Relaxed surfaces of Cs3B11H2Si (I4mm)

Miller indices refer to the conventional cell with roughly a = 4.4 Å, c = 25.1 Å. A slab's termination, or an adsorbate's site, needn't be the most stable one. Unless it was free, the lattice is the bulk crystal's, which may come from another functional.

A (001) slab (11 B, 3 Cs, 2 H and 1 Si atoms), relaxed in r2SCAN+rVV10 with the first 3 atoms held:
17
Lattice="4.3727 0 0 0 4.3727 0 0 0 25.9401" pbc="T T F"
Si 2.186 2.186 12.107
Cs 0 0 13.108
B 2.186 2.186 14.168
Cs 0 0 8.184
H 2.186 2.186 8.234
B 2.186 2.186 9.461
B 2.186 0.864 10.564
B 0.864 2.186 10.564
B 3.509 2.186 10.564
B 2.186 3.509 10.564
B 2.186 0.887 15.361
B 0.887 2.186 15.361
B 3.485 2.186 15.361
B 2.186 3.485 15.361
B 2.186 2.186 16.521
Cs 0 0 17.736
H 2.186 2.186 17.755

A (118) slab (55 B, 15 Cs, 10 H and 5 Si atoms), relaxed in r2SCAN+rVV10 with the first 27 atoms held:
85
Lattice="6.1839 0 0 3.092 17.6997 0 0 0 27.484" pbc="T T F"
B 3.092 1.273 12.367
B 2.175 2.765 12.542
B 4.009 2.765 12.542
Cs 3.092 5.962 12.625
Cs 3.092 10.375 12.614
H 6.184 10.408 12.645
H 6.184 5.996 12.658
B 4.027 13.58 12.729
B 8.341 13.58 12.729
Si 3.092 15.338 13.139
B 6.184 11.285 13.502
B 5.249 12.726 13.603
B 7.119 12.726 13.603
Cs 6.184 16.054 13.839
B 2.175 1.483 13.855
B 4.009 1.483 13.855
B 3.092 2.952 14.007
B 3.092 16.812 14.579
B 0.917 0.604 14.754
B 5.267 0.604 14.754
Cs 6.184 3.801 14.837
Cs 6.184 8.214 14.826
H 3.092 3.835 14.87
H 3.092 8.247 14.857
B 5.249 11.419 14.941
B 7.119 11.419 14.941
Si 6.184 13.177 15.351
Cs 6.184 5.666 7.225
H 3.092 7.318 7.769
Cs 3.092 14.795 8.029
H 6.184 14.715 8.231
B 0.82 0.132 8.57
B 5.364 0.132 8.57
B 3.092 6.489 8.648
Si 6.184 1.893 8.731
Cs 3.092 2.652 8.784
B 6.184 15.582 9.087
B 5.273 17.049 9.171
B 7.095 17.049 9.171
B 2.113 5.697 9.576
B 4.071 5.697 9.576
B 6.184 3.398 10.13
B 0.935 4.868 10.382
B 5.249 4.868 10.382
Cs 6.184 12.519 10.355
H 3.092 12.579 10.424
B 5.247 15.748 10.519
B 7.121 15.748 10.519
Si 6.184 17.521 10.919
B 3.092 13.45 11.283
B 4.025 14.895 11.386
B 8.343 14.895 11.386
Cs 6.184 0.495 11.684
B 0.918 3.599 11.655
B 5.266 3.599 11.655
B 6.184 5.086 11.831
B 3.092 9.126 15.737
B 2.183 10.614 15.808
B 4.001 10.614 15.808
Cs 3.092 13.865 15.843
B 4.006 17.023 16.068
B 8.362 17.023 16.068
B 6.184 0.792 16.234
B 6.184 14.66 16.725
B 5.271 16.154 16.943
B 7.097 16.154 16.943
Cs 3.092 1.715 17.083
H 6.184 1.664 17.104
B 2.063 9.313 17.107
B 4.121 9.313 17.107
Si 3.092 10.99 17.632
B 5.298 8.454 17.868
B 7.07 8.454 17.868
B 5.261 14.859 18.219
B 7.107 14.859 18.219
B 6.184 16.301 18.444
B 4.066 13.819 18.712
B 8.302 13.819 18.712
B 6.184 7.535 18.778
B 3.092 12.593 18.821
Cs 6.184 11.394 19.213
H 6.184 17.147 19.326
Cs 3.092 17.112 19.373
H 6.184 6.712 19.676
Cs 3.092 7.398 19.854

A (118) slab (55 B, 15 Cs, 10 H and 5 Si atoms), relaxed in r2SCAN+rVV10 with the first 27 atoms held:
85
Lattice="6.1839 0 0 3.092 17.6997 0 0 0 27.484" pbc="T T F"
B 3.092 1.273 12.367
B 2.175 2.765 12.542
B 4.009 2.765 12.542
Cs 3.092 5.962 12.625
Cs 3.092 10.375 12.614
H 6.184 10.408 12.645
H 6.184 5.996 12.658
B 4.027 13.58 12.729
B 8.341 13.58 12.729
Si 3.092 15.338 13.139
B 6.184 11.285 13.502
B 5.249 12.726 13.603
B 7.119 12.726 13.603
Cs 6.184 16.054 13.839
B 2.175 1.483 13.855
B 4.009 1.483 13.855
B 3.092 2.952 14.007
B 3.092 16.812 14.579
B 0.917 0.604 14.754
B 5.267 0.604 14.754
Cs 6.184 3.801 14.837
Cs 6.184 8.214 14.826
H 3.092 3.835 14.87
H 3.092 8.247 14.857
B 5.249 11.419 14.941
B 7.119 11.419 14.941
Si 6.184 13.177 15.351
Cs 6.184 5.928 7.295
H 3.092 7.35 7.78
Cs 3.092 14.787 8.029
H 6.184 14.717 8.229
B 0.814 0.119 8.573
B 5.369 0.119 8.573
B 3.092 6.527 8.671
Si 6.184 1.887 8.754
Cs 3.092 2.687 8.752
B 6.184 15.584 9.084
B 5.275 17.052 9.171
B 7.093 17.052 9.171
B 2.135 5.701 9.594
B 4.049 5.701 9.594
B 6.184 3.405 10.132
B 0.94 4.869 10.384
B 5.244 4.869 10.384
Cs 6.184 12.519 10.352
H 3.092 12.577 10.423
B 5.246 15.752 10.518
B 7.122 15.752 10.518
Si 6.184 17.524 10.922
B 3.092 13.449 11.282
B 4.025 14.894 11.385
B 8.343 14.894 11.385
Cs 6.184 0.499 11.694
B 0.916 3.598 11.658
B 5.268 3.598 11.658
B 6.184 5.088 11.826
B 3.092 9.129 15.73
B 2.18 10.614 15.812
B 4.004 10.614 15.812
Cs 3.092 13.877 15.853
B 4.007 17.024 16.067
B 8.361 17.024 16.067
B 6.184 0.792 16.233
B 6.184 14.662 16.729
B 5.272 16.158 16.941
B 7.096 16.158 16.941
Cs 3.092 1.708 17.085
H 6.184 1.665 17.101
B 2.073 9.317 17.114
B 4.111 9.317 17.114
Si 3.092 11.006 17.638
B 5.279 8.467 17.887
B 7.089 8.467 17.887
B 5.26 14.867 18.22
B 7.108 14.867 18.22
B 6.184 16.312 18.436
B 4.039 13.854 18.72
B 8.329 13.854 18.72
B 6.184 7.572 18.796
B 3.092 12.601 18.815
Cs 6.184 11.474 19.211
H 6.184 17.164 19.314
Cs 3.092 17.101 19.378
H 6.184 6.747 19.688
Cs 3.092 7.433 19.901

A (101) slab (66 B, 18 Cs, 12 H and 6 Si atoms), relaxed in r2SCAN+rVV10 with the first 36 atoms held:
102
Lattice="8.7454 0 0 -2.1864 12.849 0 0 0 29.3068" pbc="T T F"
Cs 0 11.87 12.499
Cs 4.373 11.87 12.499
B 2.186 9.215 12.917
B 6.559 9.215 12.917
Cs 2.186 3.548 13.281
Cs 6.559 3.548 13.281
B 0 1.086 13.758
B 4.373 1.086 13.758
H 2.186 6.696 13.824
H 6.559 6.696 13.824
B 2.186 7.904 14.033
B 6.559 7.904 14.033
B -0.864 8.99 14.22
B 0.864 8.99 14.22
B 3.509 8.99 14.22
B 5.237 8.99 14.22
Si 2.186 10.511 14.483
Si 6.559 10.511 14.483
B 2.186 12.542 14.834
B 6.559 12.542 14.834
B 1.297 0.865 15.036
B 3.075 0.865 15.036
B 5.67 0.865 15.036
B 7.448 0.865 15.036
B 0 2.006 15.233
B 4.373 2.006 15.233
H 0 3.223 15.443
H 4.373 3.223 15.443
B 2.186 8.765 15.524
B 6.559 8.765 15.524
Cs 0 6.279 15.971
Cs 4.373 6.279 15.971
B 0 0.645 16.314
B 4.373 0.645 16.314
Cs 0 11.126 16.808
Cs 4.373 11.126 16.808
Cs 0.002 12.589 7.76
Cs 4.372 12.805 7.78
Cs 2.188 4.133 8.658
B 2.188 9.996 8.736
B 6.557 10.005 8.746
H 2.183 7.443 9.476
H 6.563 7.454 9.465
B 0.012 1.796 9.569
B 4.361 1.792 9.568
B 2.186 8.634 9.7
B 6.56 8.637 9.697
B 0.856 9.748 9.924
B 3.518 9.742 9.922
B 5.227 9.746 9.922
B -0.856 9.752 9.924
Si 2.192 11.296 10.194
Si 6.553 11.304 10.2
B -0.004 0.411 10.559
B 4.376 0.406 10.557
B 5.676 1.614 10.738
B 7.441 1.617 10.739
B 1.307 1.596 10.758
B 3.065 1.594 10.758
B 0.004 2.778 10.947
B 4.368 2.775 10.945
H 0.031 3.985 11.137
H 4.342 3.982 11.136
B 2.186 9.526 11.188
B 6.56 9.532 11.185
Cs -0.021 6.998 11.552
Cs 4.394 6.996 11.55
B -0.001 1.394 12.003
B 4.374 1.391 12.001
B 2.188 8.499 17.246
B 6.557 8.498 17.246
Cs 2.179 2.939 17.542
Cs 6.567 2.939 17.539
B -0.002 0.359 18.093
B 4.375 0.358 18.091
H 2.244 5.977 18.194
H 6.501 5.976 18.194
B 2.205 7.187 18.396
B 6.54 7.187 18.396
B -0.861 8.249 18.523
B 0.861 8.249 18.523
B 3.512 8.315 18.478
B 5.233 8.314 18.477
Si 2.138 9.762 18.879
Si 6.607 9.762 18.879
B 2.171 11.759 19.092
B 6.575 11.757 19.09
B 1.33 0.199 19.275
B 3.044 0.199 19.275
B 5.701 0.189 19.276
B 7.417 0.189 19.276
B 0.001 1.428 19.463
B 4.373 1.426 19.458
H 4.38 2.613 19.649
H -0.007 2.614 19.66
B 2.265 8.058 19.866
B 6.481 8.057 19.866
B 0.006 0.027 20.278
B 4.367 0.028 20.282
Cs 4.372 5.741 20.558
Cs 0 6.443 21.248
Cs 4.372 10.2 21.549

A (215) slab (77 B, 21 Cs, 14 H and 7 Si atoms), relaxed in r2SCAN+rVV10 with the first 44 atoms held:
119
Lattice="9.7777 0 0 -4.8888 13.5727 0 0 0 28.9804" pbc="T T F"
B 2.751 0.799 12.278
Si 0 4.326 12.39
B -1.183 5.979 12.386
B 9.198 0.876 12.478
B 5.275 6.045 12.555
H -0.978 11.93 12.598
B 4.491 1.008 12.819
H 5.867 8.642 12.82
B 0.591 6.192 12.937
B 1.16 1.085 13.02
B 0 2.403 13.132
B 7.049 6.258 13.107
B 5.867 7.499 13.261
Cs 1.956 12.327 13.493
Cs 2.933 3.744 13.663
Cs -0.978 9.037 13.716
B 0 0.214 13.978
B 8.617 1.503 14.102
Si 5.867 5.031 14.214
B 4.684 6.684 14.21
B 5.286 1.58 14.303
B 1.364 6.749 14.379
H 4.889 12.635 14.423
B 0.58 1.712 14.643
H 1.956 9.347 14.644
B 7.027 1.789 14.844
B 6.458 6.897 14.762
B 3.138 6.962 14.931
B 5.867 3.108 14.957
B 1.956 8.203 15.086
Cs -1.956 13.031 15.318
Cs -0.978 4.449 15.487
Cs 4.889 9.741 15.54
B 5.867 0.918 15.802
B 4.706 2.207 15.926
Si 1.956 5.735 16.039
B 0.773 7.388 16.034
B 1.375 2.285 16.127
B -2.547 7.453 16.203
H 0.978 13.339 16.247
B 6.447 2.416 16.468
H -1.956 10.051 16.468
B 2.547 7.601 16.586
B 3.116 2.494 16.668
H -2.617 11.341 7.334
Cs 4.647 1.618 7.732
Cs 0.86 6.017 7.782
B -2.834 12.102 8.248
Si 7.774 2.986 8.702
B 3.387 4.608 8.944
B 6.643 4.524 9.019
B -4.08 12.782 8.965
H 3.84 7.228 9.165
B 2.547 13.144 9.154
B 7.881 1.093 9.442
Cs 0.015 10.975 9.43
B -2.359 13 9.419
B -1.544 4.676 9.495
B 5.081 4.876 9.472
B 4.195 13.19 9.516
Cs 1.077 2.356 9.598
B 3.878 6.1 9.619
Cs 6.81 7.619 9.869
B 6.639 0.118 10.546
B 2.965 12.299 10.473
Si 3.914 3.605 10.569
B 2.722 5.253 10.57
B 3.306 0.162 10.698
B -0.606 5.342 10.737
H 2.912 11.176 10.9
B 8.346 0.304 11.003
H -0.001 7.939 10.979
B 4.495 5.49 11.117
B 5.069 0.385 11.209
B 3.908 1.7 11.295
B 1.176 5.531 11.269
B -0.002 6.796 11.432
Cs 2.93 8.313 11.82
Cs 6.831 3.044 11.886
Cs -3.887 11.517 11.85
B -0.969 13.076 12.171
B -0.778 7.659 16.727
B 1.945 3.822 16.764
B -1.952 8.917 16.906
Cs 8.832 0.075 17.136
Cs 4.905 5.229 17.186
Cs 0.983 10.546 17.209
B 1.953 1.61 17.622
B 0.799 2.915 17.72
B 6.627 8.114 17.836
Si -1.956 6.495 17.918
B 7.289 2.988 17.956
B 3.398 8.168 18.01
H 1.934 0.466 18.09
H 3.998 10.818 18.224
B 2.505 3.118 18.265
B -0.772 3.158 18.398
B -1.297 8.341 18.381
B 7.798 4.582 18.512
B 5.083 8.363 18.481
B 3.914 9.684 18.628
Cs 4.832 0.801 19.084
B 7.798 2.173 19.389
B 6.588 3.583 19.528
B 3.447 3.779 19.517
B 2.657 8.854 19.543
B -0.532 9.101 19.64
H 7.82 1.061 19.837
B 8.207 3.686 19.791
Si 3.975 7.059 19.779
Cs 0.778 6.005 19.872
B 5.012 3.924 19.961
B 4.332 8.903 20.009
B 1.172 9.256 20.05
Cs -3.038 10.845 20.089
B 3.961 5.149 20.161
B -0.033 10.007 20.78
Cs 1.203 2.187 21.051
H -0.147 10.799 21.681

A (101) slab (33 B, 9 Cs, 6 H and 3 Si atoms), relaxed in r2SCAN+rVV10 with the first 17 atoms held:
51
Lattice="4.3727 0 0 -2.1864 12.849 0 0 0 28.8885" pbc="T T F"
B 2.186 9.215 12.499
Cs 2.186 3.548 12.862
B 0 1.086 13.34
H 2.186 6.696 13.406
B 2.186 7.904 13.615
B -0.864 8.99 13.802
B 0.864 8.99 13.802
Si 2.186 10.511 14.065
B 2.186 12.542 14.415
B 1.297 0.865 14.618
B 3.075 0.865 14.618
B 0 2.006 14.815
H 0 3.223 15.025
B 2.186 8.765 15.105
Cs 0 6.279 15.553
B 0 0.645 15.896
Cs 0 11.126 16.39
Cs 2.186 3.243 7.601
B 2.186 9.855 8.452
B 0 1.766 9.162
H 2.186 7.312 9.151
B 2.186 8.496 9.355
B -0.847 9.649 9.538
B 0.847 9.649 9.538
Si 2.186 11.291 9.704
B 0 0.391 10.13
B 1.306 1.576 10.349
B 3.067 1.576 10.349
B 0 2.757 10.532
H 0 3.961 10.727
B 2.186 9.506 10.75
Cs 0 6.914 11.233
B 0 1.372 11.589
Cs 0 11.844 12.079
B 2.186 8.487 16.824
Cs 2.186 2.876 17.185
B 0 0.344 17.667
H 2.186 5.971 17.81
B 2.186 7.19 17.992
B -0.862 8.28 18.099
B 0.862 8.28 18.099
Si 2.186 9.77 18.42
B 2.186 11.76 18.675
B 1.316 0.151 18.885
B 3.057 0.151 18.885
B 0 1.354 19.085
H 0 2.55 19.286
B 2.186 8.076 19.466
B 2.186 12.814 19.977
Cs 0 5.83 20.271
Cs 0 10.335 21.123

A (211) slab (66 B, 18 Cs, 12 H and 6 Si atoms), relaxed in r2SCAN+rVV10 with the first 38 atoms held:
102
Lattice="9.7777 0 0 2.9333 12.6993 0 0 0 27.8747" pbc="T T F"
H 7.822 5.172 11.791
B 7.822 3.949 11.886
Si 7.822 1.311 12.089
B 10.755 11.956 12.248
B 10.755 9.616 12.429
H 10.755 8.384 12.524
B 6.639 2.896 12.56
B 3.32 2.91 12.741
Cs 10.755 5.292 12.763
B 9.595 10.815 12.918
Cs 0.978 0.388 13.141
B 8.414 2.942 13.15
B 6.264 10.831 13.133
B 5.094 2.956 13.331
Cs 3.911 8.507 13.495
B 11.336 10.859 13.497
H 3.911 5.322 13.741
B 8.005 10.876 13.711
B 3.911 4.1 13.836
Si 3.911 1.462 14.039
B 6.844 12.106 14.198
B 6.844 9.766 14.379
B 2.728 3.047 14.51
H 6.844 8.535 14.474
B 9.186 3.061 14.691
Cs 6.844 5.443 14.712
B 5.684 10.965 14.868
Cs 6.844 0.539 15.091
B 4.502 3.092 15.1
B 12.131 10.982 15.082
B 1.183 3.106 15.28
Cs 9.778 8.658 15.445
B 7.425 11.01 15.446
H 9.778 5.473 15.691
B 4.094 11.026 15.661
B 9.778 4.25 15.785
Si 9.778 1.613 15.989
B 2.933 12.257 16.148
H 9.12 9.163 7.524
Cs 8.636 4.337 8.192
Si 5.674 0.961 8.267
B 8.854 10.045 8.311
Cs 11.964 12.678 8.364
B 8.672 11.726 8.497
B 1.388 2.611 8.889
B 4.698 2.521 8.97
Cs 11.719 8.438 9.128
B 7.538 10.67 9.153
B 3.098 2.684 9.422
B 4.369 10.535 9.387
B 6.217 2.488 9.468
B 9.35 10.686 9.739
H 1.883 5.052 9.85
B 1.917 3.833 9.942
B 6.026 10.607 9.865
Si 1.935 1.151 10.088
B 4.862 11.854 10.338
B 4.887 9.435 10.544
B 0.763 2.741 10.631
H 4.877 8.221 10.636
Cs 4.873 5.162 10.697
B 7.24 2.736 10.791
B 3.706 10.676 11.013
B 2.508 2.79 11.195
B 10.18 10.71 11.199
Cs 4.845 0.267 11.314
B 9.001 2.794 11.371
Cs 7.835 8.312 11.459
B 5.442 10.725 11.563
B 11.91 10.727 11.76
B 2.912 9.893 16.3
H 2.906 8.671 16.408
B 8.587 3.193 16.459
B 5.327 3.185 16.625
Cs 2.974 5.689 16.615
B 11.557 11.114 16.815
B 10.418 3.254 17.018
B 8.273 11.115 17.023
Cs 2.886 0.819 17.224
B 7.04 3.222 17.17
Cs 5.931 8.544 17.287
B 3.503 11.111 17.374
H 5.936 5.615 17.611
B 9.996 11.165 17.554
B 5.911 4.408 17.735
Si 5.895 1.744 18.042
B 8.809 12.428 18.086
B 8.859 9.962 18.207
B 4.663 3.367 18.311
H 8.895 8.749 18.287
B 1.37 3.546 18.47
B 4.589 11.064 18.6
B 7.652 11.155 18.734
B 6.442 3.385 18.964
B 3.198 3.58 19.02
B 6.052 11.079 19.063
B 9.308 11.251 19.163
Cs 8.72 5.499 19.333
Cs 9.093 1.004 19.567
Cs 11.859 9.254 19.751
B 1.901 3.901 19.868
H 1.69 4.206 21.01

A (112) slab (88 B, 24 Cs, 16 H and 8 Si atoms), relaxed in r2SCAN+rVV10 with the first 48 atoms held:
136
Lattice="12.3679 0 0 0 13.0337 0 0 0 28.3948" pbc="T T F"
B 3.092 2.711 12.359
B 9.276 2.711 12.359
Cs 0 3.864 12.641
Cs 6.184 3.864 12.641
H 3.092 3.911 12.652
H 9.276 3.911 12.652
B 2.175 1.369 12.976
B 4.009 1.369 12.976
B 8.359 1.369 12.976
B 10.193 1.369 12.976
B 0.935 9.451 13.043
B 5.249 9.451 13.043
B 7.119 9.451 13.043
B 11.433 9.451 13.043
Cs 3.092 6.924 13.388
Cs 9.276 6.924 13.388
H 0 6.968 13.399
H 6.184 6.968 13.399
B 0 8.159 13.69
B 6.184 8.159 13.69
B 0.917 1.071 14.197
B 5.267 1.071 14.197
B 7.101 1.071 14.197
B 11.451 1.071 14.197
Si 0 10.729 14.317
Si 6.184 10.729 14.317
Cs 3.092 11.702 14.555
Cs 9.276 11.702 14.555
B 0 12.731 14.806
B 6.184 12.731 14.806
B 0.935 9.008 14.86
B 5.249 9.008 14.86
B 7.119 9.008 14.86
B 11.433 9.008 14.86
B 0 1.978 15.363
B 6.184 1.978 15.363
Cs 3.092 3.131 15.645
Cs 9.276 3.131 15.645
H 0 3.177 15.656
H 6.184 3.177 15.656
B 0.917 0.635 15.98
B 5.267 0.635 15.98
B 7.101 0.635 15.98
B 11.451 0.635 15.98
B 2.157 8.718 16.046
B 4.027 8.718 16.046
B 8.341 8.718 16.046
B 10.211 8.718 16.046
Cs 3.06 0.163 7.735
Cs 9.308 0.163 7.735
B 0.794 2.541 8.331
B 11.574 2.541 8.331
H 6.184 3.772 8.333
Si 0 12.159 8.348
Si 6.184 12.216 8.487
B 0 1.106 8.792
B 6.184 1.045 9.005
B 6.184 2.775 9.037
B 0.836 10.596 9.079
B 11.532 10.596 9.079
Cs 3.211 4.413 9.221
Cs 9.157 4.413 9.221
B 5.39 10.503 9.155
B 6.978 10.503 9.155
B 0 3.483 9.481
H 0 4.664 9.77
B 2.166 10.177 10.013
B 3.994 10.204 10.018
B 8.374 10.204 10.018
B 10.202 10.177 10.013
B 5.216 1.944 10.089
B 7.152 1.944 10.089
B 0.883 2.069 10.064
B 11.485 2.069 10.064
Cs 0 7.704 10.116
Cs 6.184 7.649 10.236
H 3.105 7.695 10.4
H 9.263 7.695 10.4
B 3.095 8.884 10.69
B 9.273 8.884 10.69
B 2.186 1.788 11.199
B 3.985 1.757 11.207
B 8.383 1.757 11.207
B 10.182 1.788 11.199
Si 3.08 11.475 11.284
Si 9.288 11.475 11.284
Cs 0 12.434 11.605
Cs 6.184 12.391 11.686
B 3.076 0.405 11.818
B 9.292 0.405 11.818
B 2.15 9.749 11.843
B 10.217 9.749 11.843
B 4.036 9.752 11.846
B 8.332 9.752 11.846
Cs 0 6.112 16.421
Cs 6.184 6.144 16.448
H 3.09 6.233 16.399
H 9.278 6.233 16.399
B 3.102 7.416 16.693
B 9.265 7.416 16.693
B 2.189 0.349 17.135
B 10.179 0.349 17.135
B 3.986 0.349 17.165
B 8.382 0.349 17.165
Si 3.101 9.981 17.35
Si 9.267 9.981 17.35
Cs 6.184 10.828 17.659
B 4.075 8.246 17.844
B 8.293 8.246 17.844
B 2.11 8.268 17.812
B 10.258 8.268 17.812
B 3.098 11.973 17.767
B 9.27 11.973 17.767
Cs 0 10.965 17.94
B 3.083 1.339 18.283
B 9.285 1.339 18.283
H 3.076 2.517 18.559
H 9.292 2.517 18.559
Cs 6.184 2.814 18.753
B 5.299 7.991 18.929
B 7.069 7.991 18.929
B 2.313 12.996 18.856
B 10.055 12.996 18.856
Cs 0 2.433 18.953
B 0.998 7.965 18.973
B 11.369 7.965 18.973
B 4.012 13.019 18.97
B 8.356 13.019 18.97
B 5.418 12.91 19.758
B 6.95 12.91 19.758
B 0 7.768 20.152
B 6.184 7.96 20.226
Cs 3.406 9.851 20.916
Cs 8.962 9.851 20.916
H 0 7.486 21.317
H 6.184 7.987 21.436

A (112) slab (88 B, 24 Cs, 16 H and 8 Si atoms), relaxed in r2SCAN+rVV10 with the first 48 atoms held:
136
Lattice="12.3679 0 0 0 13.0337 0 0 0 28.3948" pbc="T T F"
B 3.092 2.711 12.359
B 9.276 2.711 12.359
Cs 0 3.864 12.641
Cs 6.184 3.864 12.641
H 3.092 3.911 12.652
H 9.276 3.911 12.652
B 2.175 1.369 12.976
B 4.009 1.369 12.976
B 8.359 1.369 12.976
B 10.193 1.369 12.976
B 0.935 9.451 13.043
B 5.249 9.451 13.043
B 7.119 9.451 13.043
B 11.433 9.451 13.043
Cs 3.092 6.924 13.388
Cs 9.276 6.924 13.388
H 0 6.968 13.399
H 6.184 6.968 13.399
B 0 8.159 13.69
B 6.184 8.159 13.69
B 0.917 1.071 14.197
B 5.267 1.071 14.197
B 7.101 1.071 14.197
B 11.451 1.071 14.197
Si 0 10.729 14.317
Si 6.184 10.729 14.317
Cs 3.092 11.702 14.555
Cs 9.276 11.702 14.555
B 0 12.731 14.806
B 6.184 12.731 14.806
B 0.935 9.008 14.86
B 5.249 9.008 14.86
B 7.119 9.008 14.86
B 11.433 9.008 14.86
B 0 1.978 15.363
B 6.184 1.978 15.363
Cs 3.092 3.131 15.645
Cs 9.276 3.131 15.645
H 0 3.177 15.656
H 6.184 3.177 15.656
B 0.917 0.635 15.98
B 5.267 0.635 15.98
B 7.101 0.635 15.98
B 11.451 0.635 15.98
B 2.157 8.718 16.046
B 4.027 8.718 16.046
B 8.341 8.718 16.046
B 10.211 8.718 16.046
Cs 3.063 0.167 7.736
Cs 9.305 0.167 7.736
B 0.794 2.542 8.332
B 11.574 2.542 8.332
Si 0 12.16 8.347
H 6.184 3.796 8.359
Si 6.184 12.219 8.485
B 0 1.107 8.793
B 6.184 1.051 9.011
B 6.184 2.792 9.055
B 0.837 10.599 9.079
B 11.531 10.599 9.079
Cs 3.21 4.417 9.223
Cs 9.158 4.417 9.223
B 5.389 10.512 9.152
B 6.979 10.512 9.152
B 0 3.483 9.483
H 0 4.664 9.773
B 2.166 10.178 10.013
B 3.995 10.204 10.019
B 8.373 10.204 10.019
B 10.202 10.178 10.013
B 5.209 1.947 10.084
B 7.159 1.947 10.084
B 0.883 2.069 10.064
B 11.485 2.069 10.064
Cs 0 7.705 10.11
Cs 6.184 7.654 10.224
H 3.105 7.695 10.4
H 9.263 7.695 10.4
B 3.095 8.884 10.69
B 9.273 8.884 10.69
B 2.185 1.787 11.2
B 3.981 1.757 11.205
B 8.387 1.757 11.205
B 10.183 1.787 11.2
Si 3.08 11.475 11.285
Si 9.288 11.475 11.285
Cs 0 12.434 11.604
Cs 6.184 12.393 11.683
B 3.075 0.404 11.82
B 9.293 0.404 11.82
B 2.151 9.748 11.843
B 10.217 9.748 11.843
B 4.036 9.751 11.846
B 8.332 9.751 11.846
Cs 6.184 6.133 16.399
H 3.081 6.233 16.398
H 9.287 6.233 16.398
Cs 0 6.118 16.456
B 3.085 7.415 16.699
B 9.282 7.415 16.699
B 2.19 0.35 17.134
B 10.178 0.35 17.134
B 3.986 0.345 17.168
B 8.382 0.345 17.168
Si 3.092 9.971 17.362
Si 9.276 9.971 17.362
Cs 6.184 10.822 17.669
B 4.093 8.244 17.818
B 8.275 8.244 17.818
B 2.087 8.258 17.824
B 10.281 8.258 17.824
B 3.105 11.966 17.765
B 9.263 11.966 17.765
Cs 0 10.979 17.938
B 3.087 1.344 18.285
B 9.281 1.344 18.285
H 3.08 2.52 18.563
H 9.288 2.52 18.563
Cs 6.184 2.827 18.749
B 2.328 12.997 18.844
B 10.039 12.997 18.844
Cs 0 2.42 18.945
B 5.274 7.95 18.926
B 7.094 7.95 18.926
B 0.921 8.011 18.957
B 11.446 8.011 18.957
B 4.017 13.02 18.973
B 8.351 13.02 18.973
B 5.417 12.922 19.764
B 6.951 12.922 19.764
B 6.184 7.822 20.192
B 0 7.947 20.22
Cs 3.222 9.553 20.953
Cs 9.146 9.553 20.953
H 6.184 7.739 21.395
H 0 7.862 21.422
